Relaxed structures from a DFT study of the aqueous equilibrium [Ce(C2H4NO2)(H2O)7]²⁺ ⇌ [Ce(C2H4NO2)(OH)(H2O)5]⁺ + H2O + H⁺; ligand, in any protonation state: glycinate

They can include metastable forms and fragments. Learned potentials proposed many of the starting structures.

A dissolved species with 12 outer waters (2 C, 1 Ce, 41 H, 1 N and 21 O atoms, charge +1, doublet), relaxed in B3LYP-D4 in a continuum of water:
66
pbc="F F F"
Ce -0.517 -0.62 -0.411
N 0.875 -2.278 -2.012
C 1.978 -2.93 -1.3
C 1.708 -3.05 0.199
O 0.677 -2.458 0.657
O 2.518 -3.689 0.91
H 1.215 -1.839 -2.868
H 0.176 -2.966 -2.296
H 2.22 -3.932 -1.693
H 2.888 -2.321 -1.406
O 0.225 1.139 1.356
O -2.814 0.644 -0.174
O 0.556 2.781 -0.856
O -2.136 -2.34 -1.432
O -0.758 0.781 -2.322
O -1.813 -1.357 1.803
O 2.014 0.293 -0.836
H -0.218 1.337 2.213
H 0.287 1.957 0.811
H -3.027 0.924 0.74
H -2.882 1.438 -0.747
H 0.06 2.155 -1.441
H 0.097 3.64 -0.985
H -2.601 -1.835 -2.141
H -2.806 -2.64 -0.773
H -0.144 0.692 -3.079
H -1.193 -1.522 2.554
H -2.389 -0.622 2.112
H 1.853 1.254 -0.866
H 2.476 0.153 0.025
O -3.19 0.953 2.552
H -2.446 1.164 3.164
H -3.993 0.916 3.093
O 3.301 -0.241 -3.193
H 4.021 0.395 -3.312
H 2.934 -0.056 -2.294
O -0.103 -1.501 3.948
H -0.372 -2.045 4.704
H 0.83 -1.778 3.729
O -0.826 1.149 3.873
H -0.516 0.225 4.043
H -0.489 1.695 4.599
O -3.553 -3.195 0.754
H -2.966 -2.583 1.26
H -4.452 -2.87 0.91
O -1.206 4.901 -1.357
H -1.781 4.173 -1.704
H -0.99 5.442 -2.131
O 4.683 1.973 2.598
H 4.688 2.779 2.058
H 4.559 2.291 3.507
O 2.443 -2.136 3.281
H 2.44 -2.805 2.558
H 2.643 -1.295 2.803
O -2.577 2.651 -2.106
H -3.216 2.632 -2.833
H -1.862 1.977 -2.339
O -2.84 -0.597 -3.423
H -2.099 -0.042 -3.049
H -3.642 -0.075 -3.274
O 2.775 0.146 1.794
H 1.889 0.576 1.815
H 3.421 0.829 2.091
O 0.984 0.323 -4.564
H 1.121 1.082 -5.149
H 1.864 0.158 -4.146
